Relaxed surfaces of CsLa3Ir3Si10 (Amm2)

Miller indices refer to the conventional cell with roughly a = 4.3 Å, b = 4.3 Å, c = 74.5 Å. A slab's termination, or an adsorbate's site, needn't be the most stable one. Unless it was free, the lattice is the bulk crystal's, which may come from another functional.

A (100) slab with Cs3IrLa3Si6 beyond the crystal's formula (Cs9Ir19La21Si66), relaxed in r2SCAN:
115
Lattice="4.3118 0 0 2.1559 37.3705 0 0 0 33.4661" pbc="T T F"
Cs 4.312 1.407 7.379
Cs 4.312 33.399 10.024
Si 2.156 2.284 10.052
Si 4.312 17.905 10.233
Si 4.312 22.629 10.224
Si 4.312 3.402 10.262
Si 4.312 8.195 10.266
Si 2.156 11.559 10.27
Si 4.312 12.926 10.273
Si 2.156 21.294 10.255
La 2.156 5.771 10.405
Ir 2.156 9.188 10.427
La 2.156 15.484 10.374
Ir 2.156 18.912 10.393
La 2.156 24.989 10.528
Cs 4.312 0.226 12.103
Si 2.156 3.192 12.341
Si 4.312 6.642 12.424
Si 2.156 12.941 12.42
Si 4.312 16.363 12.38
Si 2.156 17.807 12.417
La 4.312 20.349 12.427
Ir 4.312 23.726 12.431
Si 2.156 27.442 12.38
Ir 4.312 4.289 12.462
Si 2.156 8.077 12.456
La 4.312 10.617 12.452
Ir 4.312 13.987 12.461
Si 2.156 22.63 12.503
Si 4.312 26.123 12.472
La 4.312 29.857 12.526
Si 2.156 32.133 12.569
Si 2.156 1.844 14.468
Si 4.312 3.124 14.575
La 2.156 5.651 14.593
Si 4.312 8.043 14.584
Ir 2.156 9.09 14.6
Si 2.156 11.459 14.576
Si 4.312 12.939 14.588
La 2.156 15.483 14.585
Si 4.312 17.79 14.555
Ir 2.156 18.828 14.568
Si 2.156 21.192 14.576
Si 4.312 22.667 14.57
La 2.156 25.188 14.635
Si 4.312 27.482 14.597
Ir 2.156 28.536 14.568
Si 2.156 30.989 14.627
Cs 4.312 34.179 14.574
Cs 4.312 0.128 16.733
Si 2.156 3.089 16.733
Ir 4.312 4.188 16.733
Si 4.312 6.543 16.733
Si 2.156 8.031 16.733
La 4.312 10.596 16.733
Si 2.156 12.93 16.733
Ir 4.312 13.972 16.733
Si 4.312 16.346 16.733
Si 2.156 17.809 16.733
La 4.312 20.321 16.733
Si 2.156 22.632 16.733
Ir 4.312 23.678 16.733
Si 4.312 26.055 16.733
Si 2.156 27.542 16.733
La 4.312 29.948 16.733
Si 2.156 32.253 16.733
La 2.156 25.188 18.831
Si 2.156 30.989 18.839
Si 4.312 3.124 18.891
La 2.156 5.651 18.873
Si 4.312 8.043 18.882
Ir 2.156 9.09 18.866
Si 2.156 11.459 18.89
Si 4.312 12.939 18.878
La 2.156 15.483 18.881
Si 4.312 17.79 18.911
Ir 2.156 18.828 18.898
Si 2.156 21.192 18.89
Si 4.312 22.667 18.896
Si 4.312 27.482 18.869
Ir 2.156 28.536 18.898
Cs 4.312 34.179 18.892
Si 2.156 1.844 18.998
La 4.312 29.857 20.94
Si 2.156 32.133 20.897
Ir 4.312 4.289 21.004
Si 4.312 6.642 21.042
Si 2.156 8.077 21.01
La 4.312 10.617 21.014
Si 2.156 12.941 21.046
Ir 4.312 13.987 21.005
Si 2.156 17.807 21.049
La 4.312 20.349 21.039
Si 2.156 22.63 20.963
Ir 4.312 23.726 21.035
Si 4.312 26.123 20.994
Si 2.156 3.192 21.125
Si 4.312 16.363 21.086
Si 2.156 27.442 21.086
Cs 4.312 0.226 21.363
La 2.156 24.989 22.938
Ir 2.156 9.188 23.039
La 2.156 5.771 23.061
La 2.156 15.484 23.092
Ir 2.156 18.912 23.073
Si 4.312 3.402 23.204
Si 4.312 8.195 23.2
Si 2.156 11.559 23.196
Si 4.312 12.926 23.194
Si 4.312 17.905 23.233
Si 2.156 21.294 23.211
Si 4.312 22.629 23.242
Si 2.156 2.284 23.414
Cs 4.312 33.399 23.443
Cs 4.312 1.407 26.088

A (100) slab with Cs3IrLa5Si4 beyond the crystal's formula (Cs9Ir19La23Si64), relaxed in r2SCAN:
115
Lattice="4.3118 0 0 2.1559 37.3705 0 0 0 33.4661" pbc="T T F"
Cs 4.312 1.694 7.27
La 4.312 20.199 8.559
Cs 4.312 33.498 9.612
Si 2.156 2.407 10.027
Si 4.312 3.516 10.191
Ir 2.156 18.893 10.236
Si 4.312 27.573 10.224
Si 4.312 22.63 10.271
Si 4.312 17.773 10.376
Si 2.156 21.283 10.355
La 2.156 25.158 10.381
Ir 2.156 28.573 10.414
La 2.156 5.723 10.538
La 2.156 15.491 10.521
Si 2.156 30.894 10.611
Cs 4.312 0.306 12.009
Si 2.156 3.221 12.352
Ir 4.312 4.381 12.428
Si 2.156 8.073 12.433
Si 2.156 12.924 12.408
Ir 4.312 13.955 12.436
Si 4.312 16.316 12.447
Si 2.156 17.816 12.396
Si 2.156 22.662 12.436
Ir 4.312 23.696 12.433
Si 4.312 26.087 12.373
La 4.312 20.327 12.52
Si 2.156 27.516 12.455
Si 2.156 32.26 12.475
Si 4.312 6.733 12.557
La 4.312 10.59 12.552
La 4.312 29.915 12.556
Si 2.156 1.874 14.443
Si 4.312 3.154 14.528
Cs 4.312 34.224 14.532
La 2.156 5.631 14.641
Ir 2.156 9.078 14.62
Si 2.156 11.456 14.563
Si 4.312 12.915 14.559
La 2.156 15.447 14.6
Si 4.312 17.757 14.596
Ir 2.156 18.807 14.566
Si 2.156 21.189 14.601
Si 4.312 22.661 14.587
La 2.156 25.209 14.588
Si 4.312 27.501 14.637
Ir 2.156 28.565 14.592
Si 2.156 31.034 14.644
Si 4.312 8.047 14.663
Cs 4.312 0.164 16.733
Si 2.156 3.082 16.733
Ir 4.312 4.165 16.733
Si 4.312 6.511 16.733
Si 2.156 8.009 16.733
La 4.312 10.602 16.733
Si 2.156 12.893 16.733
Ir 4.312 13.926 16.733
Si 4.312 16.301 16.733
Si 2.156 17.787 16.733
La 4.312 20.33 16.733
Si 2.156 22.659 16.733
Ir 4.312 23.693 16.733
Si 4.312 26.056 16.733
Si 2.156 27.546 16.733
La 4.312 30.02 16.733
Si 2.156 32.339 16.733
La 2.156 5.631 18.826
Si 4.312 8.047 18.803
Ir 2.156 9.078 18.846
Si 4.312 27.501 18.829
Si 2.156 31.034 18.822
Si 4.312 3.154 18.938
Si 2.156 11.456 18.903
Si 4.312 12.915 18.907
La 2.156 15.447 18.866
Si 4.312 17.757 18.87
Ir 2.156 18.807 18.9
Si 2.156 21.189 18.865
Si 4.312 22.661 18.88
La 2.156 25.209 18.878
Ir 2.156 28.565 18.874
Cs 4.312 34.224 18.934
Si 2.156 1.874 19.023
Si 4.312 6.733 20.909
La 4.312 10.59 20.914
La 4.312 20.327 20.946
La 4.312 29.915 20.91
Ir 4.312 4.381 21.038
Si 2.156 8.073 21.033
Ir 4.312 13.955 21.03
Si 4.312 16.316 21.02
Si 2.156 22.662 21.03
Ir 4.312 23.696 21.033
Si 2.156 27.516 21.011
Si 2.156 32.26 20.992
Si 2.156 3.221 21.114
Si 2.156 12.924 21.058
Si 2.156 17.816 21.07
Si 4.312 26.087 21.093
Cs 4.312 0.306 21.457
La 2.156 5.723 22.928
La 2.156 15.491 22.945
Si 2.156 30.894 22.856
Si 4.312 17.773 23.09
Si 2.156 21.283 23.111
La 2.156 25.158 23.085
Ir 2.156 28.573 23.052
Ir 2.156 18.893 23.23
Si 4.312 22.63 23.195
Si 4.312 27.573 23.242
Si 4.312 3.516 23.275
Si 2.156 2.407 23.439
Cs 4.312 33.498 23.854
La 4.312 20.199 24.907
Cs 4.312 1.694 26.196

A (100) slab with Cs2La2 beyond the crystal's formula (Cs7Ir15La17Si50), relaxed in r2SCAN:
89
Lattice="4.3118 0 0 2.1559 37.3705 0 0 0 29.1945" pbc="T T F"
Cs 4.312 1.53 7.445
La 4.312 10.473 8.566
Cs 4.312 33.464 9.576
Si 2.156 2.218 10.247
Ir 2.156 9.185 10.245
Si 4.312 27.533 10.215
Si 4.312 3.416 10.321
Si 4.312 12.905 10.284
Si 4.312 17.884 10.292
Si 2.156 21.266 10.284
Si 4.312 22.623 10.267
La 2.156 5.719 10.449
Si 4.312 8.071 10.407
Si 2.156 11.551 10.385
La 2.156 15.504 10.421
Ir 2.156 18.885 10.415
La 2.156 25.103 10.371
Ir 2.156 28.547 10.394
Si 2.156 30.859 10.576
Cs 4.312 0.16 12.197
Si 2.156 8.1 12.4
Ir 4.312 13.963 12.446
Si 4.312 16.347 12.425
Si 2.156 17.799 12.444
Si 2.156 22.642 12.441
Si 4.312 26.063 12.379
Si 2.156 27.486 12.433
Si 2.156 32.224 12.437
Si 2.156 3.151 12.542
Ir 4.312 4.262 12.547
Si 4.312 6.629 12.457
La 4.312 10.591 12.53
Si 2.156 12.948 12.454
La 4.312 20.329 12.457
Ir 4.312 23.687 12.467
La 4.312 29.876 12.543
Si 2.156 1.676 14.597
Si 4.312 3.028 14.597
La 2.156 5.727 14.597
Si 4.312 8.036 14.597
Ir 2.156 9.081 14.597
Si 2.156 11.46 14.597
Si 4.312 12.948 14.597
La 2.156 15.477 14.597
Si 4.312 17.776 14.597
Ir 2.156 18.805 14.597
Si 2.156 21.159 14.597
Si 4.312 22.645 14.597
La 2.156 25.157 14.597
Si 4.312 27.418 14.597
Ir 2.156 28.494 14.597
Si 2.156 30.968 14.597
Cs 4.312 34.167 14.597
Ir 4.312 4.262 16.648
Si 2.156 3.151 16.653
Si 4.312 6.629 16.738
La 4.312 10.591 16.665
Si 2.156 12.948 16.741
Ir 4.312 13.963 16.748
La 4.312 20.329 16.737
Ir 4.312 23.687 16.727
La 4.312 29.876 16.651
Si 2.156 8.1 16.794
Si 4.312 16.347 16.769
Si 2.156 17.799 16.751
Si 2.156 22.642 16.754
Si 4.312 26.063 16.815
Si 2.156 27.486 16.761
Si 2.156 32.224 16.758
Cs 4.312 0.16 16.998
Si 2.156 30.859 18.618
La 2.156 5.719 18.745
Si 4.312 8.071 18.788
Si 2.156 11.551 18.809
La 2.156 15.504 18.774
Ir 2.156 18.885 18.78
La 2.156 25.103 18.823
Ir 2.156 28.547 18.801
Si 2.156 2.218 18.947
Si 4.312 3.416 18.873
Ir 2.156 9.185 18.95
Si 4.312 12.905 18.91
Si 4.312 17.884 18.902
Si 2.156 21.266 18.91
Si 4.312 22.623 18.927
Si 4.312 27.533 18.98
Cs 4.312 33.464 19.619
La 4.312 10.473 20.629
Cs 4.312 1.53 21.75

A (100) slab with Cs2La6 beyond the crystal's formula (Cs7Ir15La21Si50), relaxed in r2SCAN:
93
Lattice="4.3118 0 0 2.1559 37.3705 0 0 0 29.1945" pbc="T T F"
Cs 4.312 1.521 7.438
La 4.312 10.482 8.56
La 4.312 20.196 8.554
La 4.312 29.895 8.64
Cs 4.312 33.95 10.103
Si 2.156 2.225 10.23
Ir 2.156 9.203 10.243
Ir 2.156 18.883 10.229
Si 4.312 3.425 10.31
Si 4.312 12.92 10.272
Si 4.312 22.612 10.275
Ir 2.156 28.564 10.283
La 2.156 5.732 10.442
Si 4.312 8.087 10.409
Si 2.156 11.57 10.385
La 2.156 15.465 10.404
Si 4.312 17.771 10.359
Si 2.156 21.257 10.385
La 2.156 25.17 10.412
Si 4.312 27.453 10.376
Si 2.156 31.013 10.472
Cs 4.312 0.225 12.227
Si 2.156 8.113 12.398
Ir 4.312 13.968 12.446
Si 4.312 16.347 12.436
Si 2.156 17.808 12.39
Si 4.312 26.026 12.449
Si 2.156 27.51 12.431
Si 2.156 3.172 12.523
Ir 4.312 4.279 12.534
Si 4.312 6.644 12.455
La 4.312 10.601 12.529
Si 2.156 12.945 12.466
La 4.312 20.29 12.523
Si 2.156 22.635 12.465
Ir 4.312 23.654 12.45
La 4.312 29.958 12.495
Si 2.156 32.274 12.549
Si 2.156 1.718 14.597
Si 4.312 3.065 14.597
La 2.156 5.733 14.597
Si 4.312 8.044 14.597
Ir 2.156 9.088 14.597
Si 2.156 11.468 14.597
Si 4.312 12.949 14.597
La 2.156 15.481 14.597
Si 4.312 17.74 14.597
Ir 2.156 18.78 14.597
Si 2.156 21.165 14.597
Si 4.312 22.636 14.597
La 2.156 25.188 14.597
Si 4.312 27.472 14.597
Ir 2.156 28.545 14.597
Si 2.156 31.002 14.597
Cs 4.312 34.27 14.597
Si 2.156 32.274 16.646
Si 2.156 3.172 16.671
Ir 4.312 4.279 16.661
Si 4.312 6.644 16.74
La 4.312 10.601 16.665
Si 2.156 12.945 16.729
Ir 4.312 13.968 16.749
La 4.312 20.29 16.671
Si 2.156 22.635 16.73
Ir 4.312 23.654 16.744
Si 4.312 26.026 16.745
La 4.312 29.958 16.699
Si 2.156 8.113 16.796
Si 4.312 16.347 16.758
Si 2.156 17.808 16.804
Si 2.156 27.51 16.763
Cs 4.312 0.225 16.968
Si 2.156 31.013 18.723
La 2.156 5.732 18.753
Si 4.312 8.087 18.786
Si 2.156 11.57 18.809
La 2.156 15.465 18.791
Si 4.312 17.771 18.836
Si 2.156 21.257 18.809
La 2.156 25.17 18.782
Si 4.312 27.453 18.818
Si 4.312 3.425 18.885
Si 4.312 12.92 18.923
Si 4.312 22.612 18.919
Ir 2.156 28.564 18.912
Si 2.156 2.225 18.964
Ir 2.156 9.203 18.951
Ir 2.156 18.883 18.966
Cs 4.312 33.95 19.092
La 4.312 10.482 20.635
La 4.312 20.196 20.64
La 4.312 29.895 20.554
Cs 4.312 1.521 21.757

A (100) slab with Cs4La6Si2 beyond the crystal's formula (Cs9Ir15La21Si52), relaxed in r2SCAN:
97
Lattice="4.3118 0 0 2.1559 37.3705 0 0 0 33.4661" pbc="T T F"
Cs 4.312 33.689 8.129
Cs 4.312 1.581 9.527
Si 2.156 32.109 10.504
La 4.312 29.999 10.608
La 4.312 10.507 10.694
La 4.312 20.209 10.686
Si 2.156 2.263 12.378
Si 4.312 3.474 12.436
Ir 2.156 9.229 12.378
Si 4.312 12.944 12.407
Ir 2.156 18.899 12.363
Si 4.312 22.623 12.406
Si 4.312 8.115 12.546
Si 2.156 11.596 12.52
La 2.156 15.484 12.539
Si 4.312 17.788 12.493
Si 2.156 21.273 12.513
La 2.156 25.205 12.542
Si 4.312 27.493 12.466
Ir 2.156 28.57 12.494
Cs 4.312 34.213 12.466
La 2.156 5.763 12.577
Si 2.156 30.996 12.586
Cs 4.312 0.257 14.354
Si 2.156 8.14 14.533
Si 2.156 17.828 14.526
Si 4.312 6.669 14.589
Si 2.156 12.968 14.601
Ir 4.312 13.991 14.582
Si 4.312 16.369 14.572
Si 2.156 22.659 14.585
Ir 4.312 23.669 14.579
Si 4.312 26.045 14.572
Si 2.156 27.519 14.583
La 4.312 29.962 14.632
Si 2.156 3.203 14.663
Ir 4.312 4.305 14.675
La 4.312 10.626 14.665
La 4.312 20.31 14.657
Si 2.156 32.29 14.688
Si 2.156 1.736 16.733
Si 4.312 3.085 16.733
La 2.156 5.76 16.733
Si 4.312 8.069 16.733
Ir 2.156 9.112 16.733
Si 2.156 11.491 16.733
Si 4.312 12.972 16.733
La 2.156 15.504 16.733
Si 4.312 17.761 16.733
Ir 2.156 18.801 16.733
Si 2.156 21.187 16.733
Si 4.312 22.66 16.733
La 2.156 25.198 16.733
Si 4.312 27.476 16.733
Ir 2.156 28.543 16.733
Si 2.156 30.992 16.733
Cs 4.312 34.263 16.733
Si 2.156 3.203 18.803
Ir 4.312 4.305 18.791
La 4.312 10.626 18.801
La 4.312 20.31 18.809
La 4.312 29.962 18.834
Si 2.156 32.29 18.778
Si 4.312 6.669 18.877
Si 2.156 8.14 18.933
Si 2.156 12.968 18.865
Ir 4.312 13.991 18.884
Si 4.312 16.369 18.894
Si 2.156 17.828 18.94
Si 2.156 22.659 18.882
Ir 4.312 23.669 18.887
Si 4.312 26.045 18.894
Si 2.156 27.519 18.883
Cs 4.312 0.257 19.112
La 2.156 5.763 20.89
Si 4.312 8.115 20.92
Si 2.156 11.596 20.946
La 2.156 15.484 20.927
La 2.156 25.205 20.924
Si 2.156 30.996 20.88
Si 4.312 3.474 21.03
Si 4.312 17.788 20.973
Si 2.156 21.273 20.954
Si 4.312 27.493 21
Ir 2.156 28.57 20.973
Cs 4.312 34.213 21
Si 2.156 2.263 21.088
Ir 2.156 9.229 21.088
Si 4.312 12.944 21.059
Ir 2.156 18.899 21.103
Si 4.312 22.623 21.06
La 4.312 10.507 22.772
La 4.312 20.209 22.78
La 4.312 29.999 22.858
Si 2.156 32.109 22.962
Cs 4.312 1.581 23.939
Cs 4.312 33.689 25.337

A (100) slab with Cs2 beyond the crystal's formula (Cs7Ir15La15Si50), relaxed in r2SCAN:
87
Lattice="4.3118 0 0 2.1559 37.3705 0 0 0 29.1945" pbc="T T F"
Cs 4.312 1.577 7.43
Cs 4.312 33.452 9.571
Si 2.156 2.217 10.228
Si 4.312 27.519 10.213
Si 4.312 3.403 10.331
Si 4.312 8.166 10.314
Si 2.156 11.55 10.3
Si 4.312 12.917 10.28
Si 4.312 17.867 10.286
Si 2.156 21.258 10.297
Si 4.312 22.611 10.269
Ir 2.156 9.173 10.423
La 2.156 15.453 10.397
Ir 2.156 18.876 10.408
La 2.156 25.093 10.371
Ir 2.156 28.534 10.395
La 2.156 5.731 10.454
Si 2.156 30.845 10.579
Cs 4.312 0.149 12.189
Si 4.312 6.629 12.441
Si 2.156 8.077 12.447
Si 2.156 12.933 12.439
Si 4.312 16.345 12.416
Si 2.156 17.788 12.436
Si 2.156 22.631 12.449
Si 4.312 26.05 12.38
Si 2.156 27.474 12.434
Si 2.156 32.212 12.437
Si 2.156 3.147 12.526
Ir 4.312 4.261 12.544
La 4.312 10.613 12.467
Ir 4.312 13.974 12.475
La 4.312 20.312 12.456
Ir 4.312 23.675 12.471
La 4.312 29.864 12.543
Si 2.156 1.679 14.597
Si 4.312 3.03 14.597
La 2.156 5.702 14.597
Si 4.312 8.055 14.597
Ir 2.156 9.083 14.597
Si 2.156 11.438 14.597
Si 4.312 12.926 14.597
La 2.156 15.458 14.597
Si 4.312 17.769 14.597
Ir 2.156 18.792 14.597
Si 2.156 21.144 14.597
Si 4.312 22.629 14.597
La 2.156 25.146 14.597
Si 4.312 27.407 14.597
Ir 2.156 28.483 14.597
Si 2.156 30.957 14.597
Cs 4.312 34.155 14.597
Si 2.156 3.147 16.669
Ir 4.312 4.261 16.651
Si 2.156 8.077 16.748
La 4.312 10.613 16.728
Ir 4.312 13.974 16.719
La 4.312 20.312 16.739
Si 2.156 22.631 16.746
Ir 4.312 23.675 16.723
La 4.312 29.864 16.651
Si 4.312 6.629 16.754
Si 2.156 12.933 16.756
Si 4.312 16.345 16.779
Si 2.156 17.788 16.759
Si 4.312 26.05 16.815
Si 2.156 27.474 16.761
Si 2.156 32.212 16.758
Cs 4.312 0.149 17.006
Si 2.156 30.845 18.616
La 2.156 5.731 18.74
Ir 2.156 9.173 18.772
La 2.156 15.453 18.797
Ir 2.156 18.876 18.787
La 2.156 25.093 18.823
Ir 2.156 28.534 18.8
Si 4.312 3.403 18.864
Si 4.312 8.166 18.881
Si 2.156 11.55 18.894
Si 4.312 12.917 18.915
Si 4.312 17.867 18.909
Si 2.156 21.258 18.898
Si 4.312 22.611 18.925
Si 2.156 2.217 18.966
Si 4.312 27.519 18.982
Cs 4.312 33.452 19.623
Cs 4.312 1.577 21.765

A (100) slab with Ir2La6Si14 beyond the crystal's formula (Cs5Ir17La21Si64), relaxed in r2SCAN:
107
Lattice="4.3118 0 0 2.1559 37.3705 0 0 0 29.1945" pbc="T T F"
Si 2.156 2.45 7.999
Si 4.312 3.551 8.021
Si 2.156 11.889 8.142
Si 4.312 13.034 8.144
Si 4.312 17.894 8.135
Si 2.156 21.278 8.123
Si 4.312 22.642 8.114
La 2.156 15.422 8.263
Ir 2.156 18.898 8.27
La 2.156 25.095 8.335
La 2.156 5.714 8.392
Si 4.312 27.648 8.669
Cs 4.312 0.299 9.764
La 4.312 10.539 10.247
Si 2.156 27.585 10.179
Si 2.156 3.237 10.299
Ir 4.312 4.348 10.327
Si 2.156 8.015 10.315
Si 2.156 12.972 10.311
Si 4.312 16.357 10.265
Si 2.156 17.795 10.293
La 4.312 20.343 10.298
Si 2.156 22.633 10.332
Ir 4.312 23.695 10.334
Si 4.312 6.688 10.434
Ir 4.312 13.989 10.38
Si 4.312 26.033 10.395
La 4.312 30.006 10.596
Si 2.156 1.794 12.337
Cs 4.312 34.018 12.267
Si 4.312 3.099 12.405
Si 2.156 11.414 12.427
Si 4.312 17.775 12.44
Ir 2.156 18.814 12.446
Si 2.156 21.177 12.442
Ir 2.156 28.594 12.397
La 2.156 5.616 12.525
Si 4.312 8.023 12.526
Ir 2.156 9.06 12.469
Si 4.312 12.867 12.456
La 2.156 15.468 12.46
Si 4.312 22.645 12.46
La 2.156 25.211 12.496
Si 4.312 27.507 12.5
Si 2.156 31.078 12.535
Cs 4.312 0.09 14.597
Si 2.156 3.039 14.597
Ir 4.312 4.133 14.597
Si 4.312 6.499 14.597
Si 2.156 7.999 14.597
La 4.312 10.567 14.597
Si 2.156 12.89 14.597
Ir 4.312 13.921 14.597
Si 4.312 16.302 14.597
Si 2.156 17.787 14.597
La 4.312 20.319 14.597
Si 2.156 22.651 14.597
Ir 4.312 23.701 14.597
Si 4.312 26.089 14.597
Si 2.156 27.598 14.597
La 4.312 30.064 14.597
Si 2.156 32.341 14.597
La 2.156 5.616 16.669
Si 4.312 8.023 16.668
Ir 2.156 9.06 16.725
Si 4.312 12.867 16.739
La 2.156 15.468 16.735
Ir 2.156 18.814 16.748
Si 4.312 22.645 16.734
La 2.156 25.211 16.698
Si 4.312 27.507 16.695
Si 2.156 31.078 16.659
Si 4.312 3.099 16.789
Si 2.156 11.414 16.768
Si 4.312 17.775 16.755
Si 2.156 21.177 16.753
Ir 2.156 28.594 16.797
Si 2.156 1.794 16.858
Cs 4.312 34.018 16.928
La 4.312 30.006 18.598
Si 4.312 6.688 18.76
Ir 4.312 13.989 18.814
Si 4.312 26.033 18.8
Si 2.156 3.237 18.896
Ir 4.312 4.348 18.868
Si 2.156 8.015 18.879
La 4.312 10.539 18.948
Si 2.156 12.972 18.883
Si 4.312 16.357 18.929
Si 2.156 17.795 18.901
La 4.312 20.343 18.897
Si 2.156 22.633 18.863
Ir 4.312 23.695 18.861
Si 2.156 27.585 19.016
Cs 4.312 0.299 19.43
Si 4.312 27.648 20.526
La 2.156 5.714 20.802
La 2.156 15.422 20.932
Ir 2.156 18.898 20.924
La 2.156 25.095 20.859
Si 2.156 11.889 21.052
Si 4.312 13.034 21.05
Si 4.312 17.894 21.06
Si 2.156 21.278 21.072
Si 4.312 22.642 21.081
Si 2.156 2.45 21.195
Si 4.312 3.551 21.173

A (100) slab with La6Si16 beyond the crystal's formula (Cs5Ir15La21Si66), relaxed in r2SCAN:
107
Lattice="4.3118 0 0 2.1559 37.3705 0 0 0 29.1945" pbc="T T F"
Si 4.312 3.256 8.14
Si 2.156 2.125 8.167
Si 4.312 13.043 8.202
Si 2.156 21.9 8.243
Si 4.312 23.006 8.164
Si 2.156 11.931 8.277
La 2.156 5.454 8.376
La 2.156 15.312 8.379
La 2.156 25.269 8.363
Si 4.312 7.902 8.717
Si 4.312 17.814 8.68
Si 4.312 27.841 8.704
Cs 2.156 37.362 9.866
Si 2.156 7.926 10.218
Si 2.156 17.868 10.19
Si 2.156 27.773 10.221
La 4.312 10.526 10.299
La 4.312 20.484 10.259
Si 4.312 16.275 10.439
Ir 4.312 23.904 10.45
Si 4.312 26.238 10.429
Si 2.156 2.946 10.465
Ir 4.312 4.01 10.453
Si 4.312 6.322 10.454
Si 2.156 12.929 10.492
Ir 4.312 13.947 10.479
Si 2.156 22.882 10.466
La 4.312 30.209 10.607
Cs 4.312 34.201 12.242
Si 2.156 1.427 12.445
Ir 2.156 8.904 12.424
Ir 2.156 18.866 12.404
Si 2.156 21.236 12.45
Ir 2.156 28.792 12.419
Si 4.312 2.77 12.502
La 2.156 5.472 12.538
Si 4.312 7.86 12.489
Si 2.156 11.272 12.474
Si 4.312 12.781 12.517
La 2.156 15.498 12.537
Si 4.312 17.832 12.466
Si 4.312 22.735 12.494
La 2.156 25.417 12.525
Si 4.312 27.709 12.539
Si 2.156 31.283 12.536
Si 2.156 2.81 14.597
Ir 4.312 3.931 14.597
Si 4.312 6.34 14.597
Si 2.156 7.868 14.597
La 4.312 10.452 14.597
Si 2.156 12.833 14.597
Ir 4.312 13.896 14.597
Si 4.312 16.333 14.597
Si 2.156 17.865 14.597
La 4.312 20.42 14.597
Si 2.156 22.767 14.597
Ir 4.312 23.822 14.597
Si 4.312 26.232 14.597
Si 2.156 27.788 14.597
La 4.312 30.293 14.597
Si 2.156 32.56 14.597
Cs 2.156 37.12 14.597
Si 2.156 1.427 16.749
Si 4.312 2.77 16.692
La 2.156 5.472 16.656
Si 4.312 7.86 16.706
Si 2.156 11.272 16.72
Si 4.312 12.781 16.677
La 2.156 15.498 16.657
Si 4.312 17.832 16.729
Si 2.156 21.236 16.745
Si 4.312 22.735 16.7
La 2.156 25.417 16.669
Si 4.312 27.709 16.656
Si 2.156 31.283 16.659
Ir 2.156 8.904 16.77
Ir 2.156 18.866 16.791
Ir 2.156 28.792 16.776
Cs 4.312 34.201 16.952
La 4.312 30.209 18.587
Si 2.156 2.946 18.73
Ir 4.312 4.01 18.742
Si 4.312 6.322 18.74
Si 2.156 12.929 18.703
Ir 4.312 13.947 18.715
Si 2.156 22.882 18.729
Ir 4.312 23.904 18.745
Si 4.312 16.275 18.756
Si 4.312 26.238 18.765
La 4.312 10.526 18.896
La 4.312 20.484 18.935
Si 2.156 7.926 18.976
Si 2.156 17.868 19.005
Si 2.156 27.773 18.974
Cs 2.156 37.362 19.329
Si 4.312 7.902 20.478
Si 4.312 17.814 20.514
Si 4.312 27.841 20.49
La 2.156 5.454 20.818
La 2.156 15.312 20.816
La 2.156 25.269 20.831
Si 2.156 11.931 20.918
Si 2.156 2.125 21.027
Si 4.312 13.043 20.993
Si 2.156 21.9 20.951
Si 4.312 23.006 21.031
Si 4.312 3.256 21.055

A (100) slab with Ir2La6Si16 beyond the crystal's formula (Cs5Ir17La21Si66), relaxed in r2SCAN:
109
Lattice="4.3118 0 0 2.1559 37.3705 0 0 0 29.1945" pbc="T T F"
Si 2.156 2.254 8.072
Si 4.312 3.401 8.086
Si 4.312 8.108 8.167
Si 2.156 11.48 8.183
Si 4.312 12.834 8.163
Si 2.156 21.851 8.243
Si 4.312 22.958 8.165
La 2.156 5.665 8.271
Ir 2.156 9.106 8.312
La 2.156 15.275 8.356
La 2.156 25.22 8.366
Si 4.312 17.767 8.661
Si 4.312 27.787 8.707
Cs 4.312 0.134 9.815
Si 2.156 17.818 10.159
Si 2.156 27.721 10.224
Si 4.312 6.532 10.292
Si 2.156 7.967 10.321
La 4.312 10.522 10.338
La 4.312 20.43 10.255
Si 2.156 3.112 10.353
Ir 4.312 4.182 10.377
Si 2.156 12.819 10.389
Ir 4.312 13.876 10.383
Si 4.312 16.207 10.415
Si 4.312 26.184 10.431
Si 2.156 22.829 10.465
Ir 4.312 23.851 10.453
La 4.312 30.157 10.609
Cs 4.312 34.169 12.257
Si 2.156 1.618 12.375
Si 4.312 2.947 12.447
Si 4.312 17.773 12.44
Ir 2.156 18.809 12.386
Si 2.156 21.176 12.449
Ir 2.156 28.741 12.421
La 2.156 5.555 12.48
Si 4.312 7.915 12.476
Ir 2.156 8.965 12.474
Si 2.156 11.327 12.473
Si 4.312 12.814 12.491
La 2.156 15.434 12.517
Si 4.312 22.676 12.496
La 2.156 25.363 12.526
Si 4.312 27.657 12.542
Si 2.156 31.235 12.534
Si 2.156 2.924 14.597
Ir 4.312 4.031 14.597
Si 4.312 6.397 14.597
Si 2.156 7.901 14.597
La 4.312 10.484 14.597
Si 2.156 12.844 14.597
Ir 4.312 13.905 14.597
Si 4.312 16.319 14.597
Si 2.156 17.818 14.597
La 4.312 20.352 14.597
Si 2.156 22.708 14.597
Ir 4.312 23.764 14.597
Si 4.312 26.175 14.597
Si 2.156 27.736 14.597
La 4.312 30.243 14.597
Si 2.156 32.51 14.597
Cs 2.156 37.31 14.597
Si 4.312 2.947 16.747
La 2.156 5.555 16.715
Si 4.312 7.915 16.719
Ir 2.156 8.965 16.721
Si 2.156 11.327 16.721
Si 4.312 12.814 16.704
La 2.156 15.434 16.677
Si 2.156 21.176 16.745
Si 4.312 22.676 16.699
La 2.156 25.363 16.668
Si 4.312 27.657 16.653
Si 2.156 31.235 16.66
Si 2.156 1.618 16.82
Si 4.312 17.773 16.755
Ir 2.156 18.809 16.808
Ir 2.156 28.741 16.774
Cs 4.312 34.169 16.937
La 4.312 30.157 18.586
Si 2.156 22.829 18.73
Ir 4.312 23.851 18.742
Si 2.156 3.112 18.841
Ir 4.312 4.182 18.818
Si 2.156 12.819 18.805
Ir 4.312 13.876 18.812
Si 4.312 16.207 18.78
Si 4.312 26.184 18.763
Si 4.312 6.532 18.903
Si 2.156 7.967 18.874
La 4.312 10.522 18.857
La 4.312 20.43 18.94
Si 2.156 17.818 19.036
Si 2.156 27.721 18.971
Cs 4.312 0.134 19.379
Si 4.312 17.767 20.534
Si 4.312 27.787 20.488
La 2.156 15.275 20.838
La 2.156 25.22 20.829
La 2.156 5.665 20.923
Ir 2.156 9.106 20.883
Si 4.312 8.108 21.028
Si 2.156 11.48 21.011
Si 4.312 12.834 21.032
Si 2.156 21.851 20.952
Si 4.312 22.958 21.029
Si 2.156 2.254 21.122
Si 4.312 3.401 21.108
